Relaxed structures: Fm-3m MgS(100) on Fd-3m Gd2Ti2O7(100)

4 cells of MgS(100) on 1 of Gd2Ti2O7(100), with [01-1] along [011]; the film is strained by −2.2% and −2.2% in the plane and +1.6% along its normal. The learned potential PET-MAD placed the film on the substrate, for up to three pairs of terminations. DFT then relaxed up to 6 Å on each side of the interface, with the rest of the substrate held and the rest of the film rigid, and the same atoms of each slab alone.

The interface (16 Gd, 28 Mg, 56 O, 28 S and 16 Ti atoms), relaxed in r2SCAN+rVV10:
144
Lattice="7.1646 0 0 0 7.1646 0 0 0 53.76" pbc="T T F"
O 5.03 2.014 6.919
O 5.033 5.145 6.915
Ti 4.949 3.58 7.823
Gd 5.477 7.16 7.833
O 3.422 3.583 8.951
O 3.854 -0.001 9.165
O 5.863 2.287 9.235
O 5.864 4.877 9.232
O 7.136 7.164 9.662
Gd 3.678 1.801 10.329
Gd 3.675 5.367 10.331
Ti 6.974 1.732 10.51
Ti 6.972 5.425 10.513
O 0.037 3.582 11.287
O 1.577 1.48 11.45
O 1.576 5.686 11.451
O 5.633 1.466 11.696
O 3.62 3.581 11.694
O 5.631 5.698 11.696
O 3.606 7.163 12.208
Ti 1.885 0 12.798
Gd 1.781 3.582 12.82
Gd 5.349 3.583 12.939
Ti 5.394 0 13.041
O 0 0 13.688
O 2.122 1.461 14.155
O 5.043 1.461 14.155
O 0 3.582 14.155
O 2.122 5.704 14.155
O 5.043 5.704 14.155
O 3.582 3.582 14.623
Gd 0 1.791 15.422
Ti 3.582 1.791 15.422
Gd 0 5.373 15.422
Ti 3.582 5.373 15.422
O 3.582 0 16.221
O 0 0 16.688
O 2.122 2.122 16.688
O 5.043 2.122 16.688
O 2.122 5.043 16.688
O 5.043 5.043 16.688
O 0 3.582 17.156
Gd 1.791 0 17.955
Gd 5.373 0 17.955
Ti 1.791 3.582 17.955
Ti 5.373 3.582 17.955
O 3.582 3.582 18.754
O 3.582 0 19.221
O 1.461 2.122 19.221
O 5.704 2.122 19.221
O 1.461 5.043 19.221
O 5.704 5.043 19.221
O 0 0 19.689
Ti 0 1.791 20.488
Gd 3.582 1.791 20.488
Ti 0 5.373 20.488
Gd 3.582 5.373 20.488
O 0 3.582 21.287
O 1.461 1.461 21.755
O 5.704 1.461 21.755
O 3.582 3.582 21.755
O 1.461 5.704 21.755
O 5.704 5.704 21.755
O 3.582 0 22.222
Ti 1.798 0.001 22.886
Gd 1.762 3.583 22.989
Ti 5.44 0.002 23.112
Gd 5.37 3.586 23.095
O 0.019 0.002 23.699
O 2.054 1.461 24.246
O 0.037 3.587 24.249
O 2.058 5.708 24.243
O 5.132 1.473 24.443
O 5.131 5.695 24.441
O 3.615 3.584 24.674
Ti 3.393 1.745 25.436
Ti 3.395 5.426 25.436
Gd 0.082 1.774 25.615
Gd 0.09 5.399 25.617
O 3.568 0.003 26.243
O 2.303 2.274 26.75
O 2.296 4.892 26.74
O 0.277 0.006 26.803
O 7.002 3.588 26.971
Ti 1.321 3.593 28.095
Gd 1.993 0.018 28.167
O 1.252 2.026 28.999
O 1.253 5.164 28.994
S 3.091 0.018 30.787
S 6.604 0.018 30.954
Mg 1.203 1.883 31
S 3.113 3.601 31.018
Mg 1.203 5.317 30.996
S 6.543 3.601 31.085
Mg 4.849 1.81 31.208
Mg 4.849 5.393 31.208
Mg 6.638 0.02 33.597
S 1.255 1.805 33.638
Mg 3.035 3.603 33.616
Mg 6.615 3.603 33.644
S 1.255 5.401 33.637
Mg 3.012 0.021 33.717
S 4.813 1.786 33.715
S 4.813 5.42 33.716
S 3.03 0.022 36.303
S 6.612 0.022 36.303
Mg 1.238 1.813 36.303
Mg 4.821 1.813 36.303
S 3.03 3.604 36.303
S 6.612 3.604 36.303
Mg 1.238 5.395 36.303
Mg 4.821 5.395 36.303
Mg 3.03 0.022 38.934
Mg 6.612 0.022 38.934
S 1.238 1.813 38.934
S 4.821 1.813 38.934
Mg 3.03 3.604 38.934
Mg 6.612 3.604 38.934
S 1.238 5.395 38.934
S 4.821 5.395 38.934
S 3.03 0.022 41.565
S 6.612 0.022 41.565
Mg 1.238 1.813 41.565
Mg 4.821 1.813 41.565
S 3.03 3.604 41.565
S 6.612 3.604 41.565
Mg 1.238 5.395 41.565
Mg 4.821 5.395 41.565
Mg 3.028 0.02 44.25
Mg 6.611 0.02 44.25
S 1.238 1.81 44.161
S 4.82 1.81 44.161
Mg 3.028 3.603 44.25
Mg 6.611 3.603 44.25
S 1.238 5.393 44.161
S 4.82 5.393 44.161
Mg 1.236 1.811 46.695
Mg 4.818 1.811 46.695
Mg 1.236 5.393 46.695
Mg 4.818 5.393 46.695
S 3.029 0.018 46.89
S 6.611 0.018 46.89
S 3.029 3.6 46.89
S 6.611 3.6 46.89

The strained slab of Fm-3m MgS(100) alone (28 Mg and 28 S atoms), relaxed in r2SCAN+rVV10:
56
Lattice="7.1646 0 0 0 7.1646 0 0 0 30.24" pbc="T T F"
S 3.012 0.039 7.148
S 6.594 0.039 7.148
S 3.012 3.621 7.148
S 6.594 3.621 7.148
Mg 1.221 1.83 7.347
Mg 4.803 1.83 7.347
Mg 1.221 5.412 7.347
Mg 4.803 5.412 7.347
Mg 3.012 0.039 9.809
Mg 6.595 0.039 9.809
Mg 3.012 3.622 9.809
Mg 6.595 3.621 9.809
S 1.221 1.83 9.877
S 4.803 1.83 9.877
S 1.221 5.413 9.877
S 4.803 5.413 9.877
S 3.013 0.04 12.49
S 6.595 0.04 12.49
Mg 1.222 1.831 12.49
Mg 4.804 1.831 12.49
S 3.013 3.623 12.49
S 6.595 3.623 12.49
Mg 1.222 5.414 12.49
Mg 4.804 5.414 12.49
Mg 3.013 0.04 15.12
Mg 6.595 0.04 15.12
S 1.222 1.831 15.12
S 4.804 1.831 15.12
Mg 3.013 3.623 15.12
Mg 6.595 3.623 15.12
S 1.222 5.414 15.12
S 4.804 5.414 15.12
S 3.013 0.04 17.751
S 6.595 0.04 17.751
Mg 1.222 1.831 17.751
Mg 4.804 1.831 17.751
S 3.013 3.623 17.751
S 6.595 3.623 17.751
Mg 1.222 5.414 17.751
Mg 4.804 5.414 17.751
S 1.221 1.829 20.348
S 4.803 1.829 20.348
S 1.221 5.411 20.348
S 4.803 5.411 20.348
Mg 3.012 0.039 20.436
Mg 6.594 0.039 20.436
Mg 3.012 3.621 20.436
Mg 6.594 3.621 20.436
Mg 1.219 1.829 22.881
Mg 4.801 1.829 22.881
Mg 1.219 5.411 22.881
Mg 4.801 5.411 22.881
S 3.012 0.036 23.077
S 6.594 0.036 23.077
S 3.012 3.618 23.077
S 6.594 3.618 23.077

The interface (16 Gd, 28 Mg, 56 O, 28 S and 16 Ti atoms), relaxed in r2SCAN+rVV10:
144
Lattice="7.1646 0 0 0 7.1646 0 0 0 53.76" pbc="T T F"
O 5.513 2.291 6.998
Gd 5.752 0.437 8.25
Ti 5.379 3.554 8.252
O 6.356 5.143 8.735
O 3.74 3.996 8.852
O 3.885 0.129 9.152
O 1.278 2.473 9.277
O 5.597 2.273 9.526
O 0.008 0.127 9.882
Gd 3.258 2.054 10.115
Ti 7.054 5.514 10.507
Gd 3.554 5.621 10.512
Ti 0.162 1.99 10.557
O 0 3.735 11.409
O 5.591 5.749 11.541
O 1.519 5.792 11.479
O 1.574 1.573 11.736
O 3.566 3.656 11.667
O 5.838 1.506 11.892
O 3.573 7.155 12.285
Gd 5.361 3.546 12.938
Ti 1.835 0.036 13.002
Ti 5.386 0.123 12.98
Gd 1.836 3.604 13.002
O 0 0 13.767
O 2.122 1.461 14.234
O 5.043 1.461 14.234
O 0 3.582 14.234
O 2.122 5.704 14.234
O 5.043 5.704 14.234
O 3.582 3.582 14.702
Gd 0 1.791 15.501
Ti 3.582 1.791 15.501
Gd 0 5.373 15.501
Ti 3.582 5.373 15.501
O 3.582 0 16.3
O 0 0 16.767
O 2.122 2.122 16.767
O 5.043 2.122 16.767
O 2.122 5.043 16.767
O 5.043 5.043 16.767
O 0 3.582 17.235
Gd 1.791 0 18.034
Gd 5.373 0 18.034
Ti 1.791 3.582 18.034
Ti 5.373 3.582 18.034
O 3.582 3.582 18.833
O 3.582 0 19.3
O 1.461 2.122 19.3
O 5.704 2.122 19.3
O 1.461 5.043 19.3
O 5.704 5.043 19.3
O 0 0 19.768
Ti 0 1.791 20.567
Gd 3.582 1.791 20.567
Ti 0 5.373 20.567
Gd 3.582 5.373 20.567
O 0 3.582 21.366
O 1.461 1.461 21.833
O 5.704 1.461 21.833
O 3.582 3.582 21.833
O 1.461 5.704 21.833
O 5.704 5.704 21.833
O 3.582 0 22.301
Gd 1.773 3.65 23.14
Gd 5.411 3.582 23.091
Ti 1.786 7.059 23.088
Ti 5.393 7.144 23.065
O 7.143 7.163 23.802
O 2.226 5.706 24.223
O 5.115 5.639 24.346
O 7.154 3.568 24.435
O 5.077 1.415 24.547
O 2.01 1.46 24.481
O 3.585 3.482 24.714
Ti 3.448 1.699 25.549
Gd 7.129 1.586 25.559
Ti 3.726 5.238 25.568
Gd 6.848 5.227 25.955
O 3.565 7.11 26.203
O 2.034 4.918 26.616
O 4.855 4.829 26.865
O 0.321 7.122 26.966
O 0.082 3.24 27.211
O 2.691 2.1 27.294
Ti 1.689 3.635 27.838
Gd 2.194 6.842 27.951
O 1.616 4.957 29.078
S 3.278 6.946 30.785
S 6.84 6.902 30.93
S 3.29 3.236 30.974
S 6.819 3.249 30.991
Mg 1.449 5.043 30.99
Mg 5.06 5.068 31.043
Mg 5.072 1.503 31.137
Mg 1.445 1.523 31.245
Mg 3.259 3.289 33.586
Mg 6.822 3.295 33.59
S 1.47 5.085 33.612
S 5.03 5.092 33.617
Mg 3.249 6.865 33.648
Mg 6.832 6.859 33.574
S 1.465 1.487 33.699
S 5.036 1.479 33.683
Mg 1.455 1.49 36.275
Mg 5.037 1.49 36.275
S 3.246 3.282 36.275
S 6.828 3.282 36.275
Mg 1.455 5.073 36.275
Mg 5.037 5.073 36.275
S 3.246 6.864 36.275
S 6.828 6.864 36.275
S 1.455 1.49 38.906
S 5.037 1.49 38.906
Mg 3.246 3.282 38.906
Mg 6.828 3.282 38.906
S 1.455 5.073 38.906
S 5.037 5.073 38.906
Mg 3.246 6.864 38.906
Mg 6.828 6.864 38.906
Mg 1.455 1.49 41.536
Mg 5.037 1.49 41.536
S 3.246 3.282 41.536
S 6.828 3.282 41.536
Mg 1.455 5.073 41.536
Mg 5.037 5.073 41.536
S 3.246 6.864 41.536
S 6.828 6.864 41.536
S 1.454 1.488 44.133
S 5.037 1.488 44.133
S 1.454 5.07 44.133
S 5.037 5.07 44.133
Mg 3.245 3.28 44.221
Mg 6.827 3.28 44.221
Mg 3.245 6.862 44.221
Mg 6.827 6.862 44.221
Mg 1.452 1.488 46.666
Mg 5.035 1.488 46.666
Mg 1.452 5.07 46.666
Mg 5.035 5.07 46.666
S 3.245 3.277 46.862
S 6.827 3.277 46.862
S 3.245 6.86 46.862
S 6.827 6.86 46.862
